Relaxed structures: F-43m ZnSe(110) on Pnma SrZrO3(001)

2 cells of ZnSe(110) on 1 of SrZrO3(001), with [001] along [100]; the film is strained by +3.2% and +2.8% in the plane and −1.9% along its normal. The learned potential PET-MAD placed the film on the substrate, for up to three pairs of terminations. DFT then relaxed up to 6 Å on each side of the interface, with the rest of the substrate held and the rest of the film rigid, and the same atoms of each slab alone.

The interface (42 O, 20 Se, 14 Sr, 20 Zn and 14 Zr atoms), relaxed in r2SCAN+rVV10:
110
Lattice="5.8258 0 0 0 8.203 0 0 0 51.84" pbc="T T F"
O 1.919 0.054 6.6
O 1.92 4.051 6.599
O 5.608 6.154 7.102
Sr 3.055 6.155 7.311
Sr 3.083 2.054 7.473
O 5.647 2.052 7.548
Zr 0.242 4.15 7.542
Zr 0.242 8.158 7.541
O 4.127 4.293 8.694
O 4.128 8.012 8.695
O 1.122 4.355 9.296
O 1.123 7.947 9.293
O 2.739 2.052 9.966
Zr 2.95 0.008 10.366
Sr 0.183 2.052 10.428
Zr 2.95 4.094 10.367
Sr 5.63 6.154 10.4
O 3.033 6.153 10.776
O 4.588 0.313 11.619
O 4.588 3.789 11.619
O 1.675 0.313 12.055
O 1.675 3.789 12.055
O 0.107 6.152 12.862
Sr 3.091 2.051 13.247
Zr 0 0 13.283
Zr 0 4.102 13.283
Sr 2.735 6.152 13.318
O 5.718 2.051 13.703
O 4.151 4.414 14.51
O 4.151 7.89 14.51
O 1.238 4.414 14.946
O 1.238 7.89 14.946
O 2.806 2.051 15.753
Sr 5.648 6.152 16.138
Zr 2.913 0 16.174
Sr 0.178 2.051 16.209
Zr 2.913 4.102 16.174
O 3.02 6.152 16.594
O 4.588 0.313 17.401
O 4.588 3.789 17.401
O 1.675 0.313 17.837
O 1.675 3.789 17.837
O 0.107 6.152 18.644
Sr 3.091 2.051 19.029
Zr 0 0 19.064
Zr 0 4.102 19.064
Sr 2.735 6.152 19.1
O 5.718 2.051 19.485
O 4.151 4.414 20.292
O 4.151 7.89 20.292
O 1.244 4.362 20.737
O 1.244 7.941 20.737
O 2.857 2.05 21.649
Sr 5.65 6.152 21.896
Sr 0.143 2.05 22.004
Zr 2.906 4.119 21.964
Zr 2.906 8.184 21.964
O 2.999 6.151 22.262
O 4.716 0.117 23.069
O 4.716 3.984 23.068
O 1.855 0.149 23.761
O 1.855 3.947 23.761
O 0.085 6.151 24.408
O 5.769 2.05 24.655
Sr 3.148 2.047 24.824
Zr 5.789 4.101 24.768
Sr 2.999 6.148 24.765
Zr 5.789 8.201 24.768
O 4.164 4.176 25.915
O 4.165 8.115 25.915
Se 1.777 2.029 27.514
Se 1.691 6.131 27.492
Zn 3.206 4.116 27.615
Zn 3.206 8.154 27.615
Zn 0.312 2.025 29.477
Se 4.734 4.076 29.502
Zn 0.295 6.126 29.503
Se 4.734 8.177 29.503
Se 1.806 2.022 31.438
Zn 3.218 4.069 31.444
Se 1.814 6.123 31.438
Zn 3.218 8.178 31.445
Zn 0.315 2.021 33.393
Se 4.721 4.071 33.393
Zn 0.315 6.122 33.393
Se 4.721 8.173 33.393
Se 1.808 2.021 35.351
Zn 3.228 4.072 35.352
Se 1.808 6.122 35.351
Zn 3.228 8.173 35.352
Zn 0.315 2.021 37.31
Se 4.721 4.071 37.31
Zn 0.315 6.122 37.31
Se 4.721 8.173 37.31
Se 1.808 2.021 39.268
Zn 3.228 4.072 39.269
Se 1.808 6.122 39.268
Zn 3.228 8.173 39.269
Zn 0.306 2.027 41.204
Se 4.707 4.077 41.236
Zn 0.306 6.129 41.204
Se 4.707 8.178 41.236
Se 1.811 2.03 43.178
Zn 3.227 4.082 43.245
Se 1.811 6.132 43.178
Zn 3.227 8.183 43.245
Zn 5.722 2.032 44.64
Zn 5.722 6.133 44.64
Se 4.623 4.082 45.243
Se 4.623 8.184 45.243

The strained slab of F-43m ZnSe(110) alone (20 Se and 20 Zn atoms), relaxed in r2SCAN+rVV10:
40
Lattice="5.8258 0 0 0 8.203 0 0 0 32" pbc="T T F"
Se 1.703 2.023 7.087
Se 1.704 6.124 7.085
Zn 2.804 4.074 7.687
Zn 2.806 8.175 7.687
Zn 0.312 2.021 9.088
Zn 0.312 6.123 9.086
Se 4.719 4.071 9.154
Se 4.72 8.173 9.153
Se 1.791 2.018 11.095
Zn 3.218 4.069 11.129
Se 1.791 6.12 11.095
Zn 3.219 8.17 11.129
Zn 0.317 2.015 13.065
Se 4.723 4.065 13.065
Zn 0.317 6.116 13.065
Se 4.723 8.167 13.065
Se 1.81 2.014 15.023
Zn 3.229 4.066 15.024
Se 1.81 6.116 15.023
Zn 3.229 8.167 15.024
Zn 0.317 2.015 16.982
Se 4.723 4.065 16.982
Zn 0.317 6.116 16.982
Se 4.723 8.167 16.982
Se 1.81 2.014 18.94
Zn 3.229 4.066 18.941
Se 1.81 6.116 18.94
Zn 3.229 8.167 18.941
Zn 0.308 2.021 20.876
Se 4.709 4.071 20.908
Zn 0.308 6.123 20.876
Se 4.709 8.172 20.908
Se 1.813 2.024 22.85
Se 1.813 6.125 22.85
Zn 3.229 4.076 22.917
Zn 3.229 8.177 22.917
Zn 5.724 2.026 24.312
Zn 5.724 6.127 24.312
Se 4.624 4.076 24.915
Se 4.624 8.178 24.915

The interface (42 O, 20 Se, 14 Sr, 20 Zn and 14 Zr atoms), relaxed in r2SCAN+rVV10:
110
Lattice="5.8258 0 0 0 8.203 0 0 0 51.84" pbc="T T F"
O 3.854 0.058 6.516
O 1.856 3.995 6.64
O 0.119 6.17 7.192
Sr 2.794 6.202 7.474
Zr 5.497 8.143 7.541
Sr 2.951 2.092 7.566
Zr 0.204 4.144 7.63
O 5.69 2.047 7.754
O 4.084 4.371 8.716
O 1.447 8.005 8.98
O 4.395 7.757 9.106
O 1.12 4.295 9.376
O 2.854 2.05 10.071
Sr 0.147 2.05 10.465
Zr 2.958 4.105 10.457
Sr 5.743 6.191 10.47
Zr 2.89 8.201 10.47
O 2.907 6.142 10.891
O 4.588 0.313 11.701
O 4.588 3.789 11.701
O 1.675 0.313 12.137
O 1.675 3.789 12.137
O 0.107 6.152 12.944
Sr 3.091 2.051 13.329
Zr 0 0 13.365
Zr 0 4.102 13.365
Sr 2.735 6.152 13.4
O 5.718 2.051 13.785
O 4.151 4.414 14.592
O 4.151 7.89 14.592
O 1.238 4.414 15.028
O 1.238 7.89 15.028
O 2.806 2.051 15.835
Sr 5.648 6.152 16.22
Zr 2.913 0 16.256
Sr 0.178 2.051 16.291
Zr 2.913 4.102 16.256
O 3.02 6.152 16.676
O 4.588 0.313 17.483
O 4.588 3.789 17.483
O 1.675 0.313 17.919
O 1.675 3.789 17.919
O 0.107 6.152 18.726
Zr 0 0 19.147
Sr 3.091 2.051 19.111
Zr 0 4.102 19.147
Sr 2.735 6.152 19.182
O 5.718 2.051 19.567
O 4.151 4.414 20.374
O 4.151 7.89 20.374
O 1.283 7.867 20.745
O 1.261 4.417 20.79
O 2.831 2.023 21.74
Zr 2.881 4.108 22.012
Zr 2.901 8.153 22.047
Sr 0.118 1.931 22.113
Sr 5.719 6.156 22.053
O 3.093 6.14 22.387
O 4.737 3.876 23.043
O 1.343 0.072 23.437
O 4.256 0.178 23.689
O 1.729 4.01 23.722
O 0.087 6.117 24.636
Zr 5.623 4.057 24.763
Sr 2.811 1.971 24.886
O 0.232 2.066 24.881
Sr 2.797 6.155 24.856
Zr 0.146 8.195 25.076
O 3.83 4.067 25.682
O 1.841 8.115 26.144
Se 4.537 1.73 27.679
Zn 3.657 4.044 27.667
Se 4.596 6.333 27.658
Zn 2.884 8.116 27.813
Se 1.664 4.035 29.348
Zn 0.211 1.973 29.591
Zn 0.212 6.091 29.608
Se 1.552 8.132 29.771
Se 4.528 2.028 31.535
Zn 3.041 4.032 31.451
Se 4.521 6.041 31.539
Zn 3.2 8.139 31.574
Zn 0.205 1.984 33.477
Se 1.625 4.034 33.477
Zn 0.205 6.085 33.477
Se 1.625 8.136 33.477
Se 4.538 1.984 35.435
Zn 3.118 4.035 35.436
Se 4.538 6.085 35.435
Zn 3.118 8.136 35.436
Zn 0.205 1.984 37.394
Se 1.625 4.034 37.394
Zn 0.205 6.085 37.394
Se 1.625 8.136 37.394
Se 4.538 1.984 39.352
Zn 3.118 4.035 39.353
Se 4.538 6.085 39.352
Zn 3.118 8.136 39.353
Zn 0.214 1.99 41.288
Se 1.639 4.04 41.32
Zn 0.214 6.092 41.288
Se 1.639 8.141 41.32
Se 4.535 1.993 43.262
Zn 3.119 4.045 43.329
Se 4.535 6.094 43.262
Zn 3.119 8.146 43.329
Zn 0.624 1.995 44.724
Zn 0.624 6.096 44.724
Se 1.723 4.045 45.327
Se 1.723 8.147 45.327
